Relaxed structures: Fm-3m Ar(100) on Fm-3m HoN(100)

8 cells of Ar(100) on 9 of HoN(100), with [010] along [011]; the film is strained by −0.7% and −0.7% in the plane and +1.5% along its normal. The learned potential PET-MAD placed the film on the substrate, for up to three pairs of terminations. DFT then relaxed up to 6 Å on each side of the interface, with the rest of the substrate held and the rest of the film rigid, and the same atoms of each slab alone.

The interface (Ar56Ho90N90), relaxed in r2SCAN+rVV10:
236
Lattice="10.2764 0 0 0 10.2764 0 0 0 56" pbc="T T F"
Ho 1.712 1.711 7.099
Ho 5.138 1.711 7.099
Ho 8.563 1.711 7.099
N 3.421 3.423 7.141
N 6.847 3.423 7.141
N 10.272 3.423 7.141
Ho 1.712 5.136 7.099
Ho 5.138 5.136 7.099
Ho 8.563 5.136 7.099
N 3.421 6.848 7.141
N 6.847 6.848 7.141
N 10.272 6.848 7.141
Ho 1.712 8.562 7.099
Ho 5.138 8.562 7.099
Ho 8.563 8.562 7.099
N 3.421 10.274 7.141
N 6.847 10.274 7.141
N 10.272 10.274 7.141
Ho 0.002 0 9.494
Ho 3.428 0 9.494
Ho 6.853 0 9.494
N 1.709 1.713 9.476
N 5.134 1.713 9.476
N 8.56 1.713 9.476
Ho 0.002 3.425 9.494
Ho 3.428 3.425 9.494
Ho 6.853 3.425 9.494
N 1.709 5.138 9.476
N 5.134 5.138 9.476
N 8.56 5.138 9.476
Ho 0.002 6.851 9.494
Ho 3.428 6.851 9.494
Ho 6.853 6.851 9.494
N 1.709 8.563 9.476
N 5.134 8.563 9.476
N 8.56 8.563 9.476
N 0 0 11.963
N 3.425 0 11.963
N 6.851 0 11.963
Ho 1.713 1.713 11.963
Ho 5.138 1.713 11.963
Ho 8.564 1.713 11.963
N 0 3.425 11.963
N 3.425 3.425 11.963
N 6.851 3.425 11.963
Ho 1.713 5.138 11.963
Ho 5.138 5.138 11.963
Ho 8.564 5.138 11.963
N 0 6.851 11.963
N 3.425 6.851 11.963
N 6.851 6.851 11.963
Ho 1.713 8.564 11.963
Ho 5.138 8.564 11.963
Ho 8.564 8.564 11.963
Ho 0 0 14.385
Ho 3.425 0 14.385
Ho 6.851 0 14.385
N 1.713 1.713 14.385
N 5.138 1.713 14.385
N 8.564 1.713 14.385
Ho 0 3.425 14.385
Ho 3.425 3.425 14.385
Ho 6.851 3.425 14.385
N 1.713 5.138 14.385
N 5.138 5.138 14.385
N 8.564 5.138 14.385
Ho 0 6.851 14.385
Ho 3.425 6.851 14.385
Ho 6.851 6.851 14.385
N 1.713 8.564 14.385
N 5.138 8.564 14.385
N 8.564 8.564 14.385
N 0 0 16.807
N 3.425 0 16.807
N 6.851 0 16.807
Ho 1.713 1.713 16.807
Ho 5.138 1.713 16.807
Ho 8.564 1.713 16.807
N 0 3.425 16.807
N 3.425 3.425 16.807
N 6.851 3.425 16.807
Ho 1.713 5.138 16.807
Ho 5.138 5.138 16.807
Ho 8.564 5.138 16.807
N 0 6.851 16.807
N 3.425 6.851 16.807
N 6.851 6.851 16.807
Ho 1.713 8.564 16.807
Ho 5.138 8.564 16.807
Ho 8.564 8.564 16.807
Ho 0 0 19.229
Ho 3.425 0 19.229
Ho 6.851 0 19.229
N 1.713 1.713 19.229
N 5.138 1.713 19.229
N 8.564 1.713 19.229
Ho 0 3.425 19.229
Ho 3.425 3.425 19.229
Ho 6.851 3.425 19.229
N 1.713 5.138 19.229
N 5.138 5.138 19.229
N 8.564 5.138 19.229
Ho 0 6.851 19.229
Ho 3.425 6.851 19.229
Ho 6.851 6.851 19.229
N 1.713 8.564 19.229
N 5.138 8.564 19.229
N 8.564 8.564 19.229
N 0 0 21.651
N 3.425 0 21.651
N 6.851 0 21.651
Ho 1.713 1.713 21.651
Ho 5.138 1.713 21.651
Ho 8.564 1.713 21.651
N 0 3.425 21.651
N 3.425 3.425 21.651
N 6.851 3.425 21.651
Ho 1.713 5.138 21.651
Ho 5.138 5.138 21.651
Ho 8.564 5.138 21.651
N 0 6.851 21.651
N 3.425 6.851 21.651
N 6.851 6.851 21.651
Ho 1.713 8.564 21.651
Ho 5.138 8.564 21.651
Ho 8.564 8.564 21.651
Ho 0 0 24.074
Ho 3.425 0 24.074
Ho 6.851 0 24.074
N 1.713 1.713 24.074
N 5.138 1.713 24.074
N 8.564 1.713 24.074
Ho 0 3.425 24.074
Ho 3.425 3.425 24.074
Ho 6.851 3.425 24.074
N 1.713 5.138 24.074
N 5.138 5.138 24.074
N 8.564 5.138 24.074
Ho 0 6.851 24.074
Ho 3.425 6.851 24.074
Ho 6.851 6.851 24.074
N 1.713 8.564 24.074
N 5.138 8.564 24.074
N 8.564 8.564 24.074
N 0 0 26.517
N 3.425 0 26.516
N 6.851 0 26.517
Ho 1.713 1.713 26.497
Ho 5.138 1.712 26.497
Ho 8.563 1.713 26.498
N -0.001 3.426 26.517
N 3.425 3.426 26.517
N 6.85 3.425 26.517
Ho 1.711 5.137 26.497
Ho 5.139 5.137 26.497
Ho 8.563 5.138 26.497
N -0.001 6.851 26.517
N 3.425 6.851 26.518
N 6.851 6.851 26.516
Ho 1.712 8.565 26.497
Ho 5.139 8.565 26.497
Ho 8.564 8.563 26.497
N 1.712 1.716 28.815
N 5.136 1.711 28.815
N 8.562 1.714 28.815
N 1.709 5.141 28.814
N 5.135 5.137 28.814
N 8.559 5.14 28.815
Ho 3.425 6.851 28.846
N 1.713 8.566 28.814
N 5.138 8.563 28.814
N 8.564 8.564 28.815
Ho 0.001 0.001 28.854
Ho 3.427 0 28.854
Ho 3.424 3.426 28.853
Ho 6.849 3.425 28.853
Ho 10.275 3.427 28.853
Ho 6.85 6.85 28.853
Ho 0 6.852 28.854
Ho 6.852 10.275 28.854
Ar 0.255 0.353 32.12
Ar 6.544 3.109 32.119
Ar 9.913 3.71 32.109
Ar 7.163 10.014 32.122
Ar 3.15 3.753 32.18
Ar 6.473 6.626 32.167
Ar 0.237 7.11 32.184
Ar 3.647 9.98 32.166
Ar 3.351 6.88 34.156
Ar 8.486 1.739 35.058
Ar 3.252 1.707 35.157
Ar 8.429 6.84 35.171
Ar 0.861 4.406 35.274
Ar 5.771 4.363 35.274
Ar 0.803 9.293 35.277
Ar 5.788 9.377 35.27
Ar 0.732 1.717 37.843
Ar 5.87 1.717 37.843
Ar 3.301 4.286 37.843
Ar 8.439 4.286 37.843
Ar 0.732 6.855 37.843
Ar 5.87 6.855 37.843
Ar 3.301 9.424 37.843
Ar 8.439 9.424 37.843
Ar 3.301 1.717 40.469
Ar 8.439 1.717 40.469
Ar 0.732 4.286 40.469
Ar 5.87 4.286 40.469
Ar 3.301 6.855 40.469
Ar 8.439 6.855 40.469
Ar 0.732 9.424 40.469
Ar 5.87 9.424 40.469
Ar 0.732 1.717 43.094
Ar 5.87 1.717 43.094
Ar 3.301 4.286 43.094
Ar 8.439 4.286 43.094
Ar 0.732 6.855 43.094
Ar 5.87 6.855 43.094
Ar 3.301 9.424 43.094
Ar 8.439 9.424 43.094
Ar 3.295 1.709 45.908
Ar 8.433 1.709 45.908
Ar 0.726 4.278 45.908
Ar 5.864 4.278 45.908
Ar 3.295 6.847 45.908
Ar 8.433 6.847 45.908
Ar 0.726 9.416 45.908
Ar 5.864 9.416 45.908
Ar 0.714 1.697 48.67
Ar 5.852 1.697 48.67
Ar 3.283 4.266 48.67
Ar 8.421 4.266 48.67
Ar 0.714 6.835 48.67
Ar 5.852 6.835 48.67
Ar 3.283 9.404 48.67
Ar 8.421 9.404 48.67

The strained slab of Fm-3m Ar(100) alone (Ar56), relaxed in r2SCAN+rVV10:
56
Lattice="10.2764 0 0 0 10.2764 0 0 0 30.24" pbc="T T F"
Ar 0.711 0.948 6.671
Ar 5.838 2.457 6.672
Ar 2.53 4.277 6.696
Ar 9.173 4.266 6.666
Ar 5.85 6.086 6.68
Ar 0.69 7.595 6.668
Ar 4.031 9.419 6.676
Ar 7.666 9.409 6.698
Ar 3.298 1.697 9.229
Ar 8.419 1.721 9.232
Ar 8.427 6.826 9.226
Ar 3.285 6.87 9.203
Ar 0.704 9.427 10.046
Ar 0.737 4.281 10.056
Ar 5.845 4.292 10.051
Ar 5.865 9.436 10.059
Ar 0.724 1.737 12.747
Ar 5.862 1.737 12.747
Ar 3.293 4.306 12.747
Ar 8.431 4.306 12.747
Ar 0.724 6.875 12.747
Ar 5.862 6.875 12.747
Ar 3.293 9.444 12.747
Ar 8.431 9.444 12.747
Ar 3.293 1.737 15.373
Ar 8.431 1.737 15.373
Ar 0.724 4.306 15.373
Ar 5.862 4.306 15.373
Ar 3.293 6.875 15.373
Ar 8.431 6.875 15.373
Ar 0.724 9.444 15.373
Ar 5.862 9.444 15.373
Ar 0.724 1.737 17.999
Ar 5.862 1.737 17.999
Ar 3.293 4.306 17.999
Ar 8.431 4.306 17.999
Ar 0.724 6.875 17.999
Ar 5.862 6.875 17.999
Ar 3.293 9.444 17.999
Ar 8.431 9.444 17.999
Ar 3.287 1.729 20.812
Ar 8.425 1.729 20.812
Ar 0.718 4.298 20.812
Ar 5.856 4.298 20.812
Ar 3.287 6.867 20.812
Ar 8.425 6.867 20.812
Ar 0.718 9.436 20.812
Ar 5.856 9.436 20.812
Ar 0.706 1.716 23.574
Ar 5.844 1.716 23.574
Ar 3.275 4.286 23.574
Ar 8.413 4.286 23.574
Ar 0.706 6.855 23.574
Ar 5.844 6.855 23.574
Ar 3.275 9.424 23.574
Ar 8.413 9.424 23.574
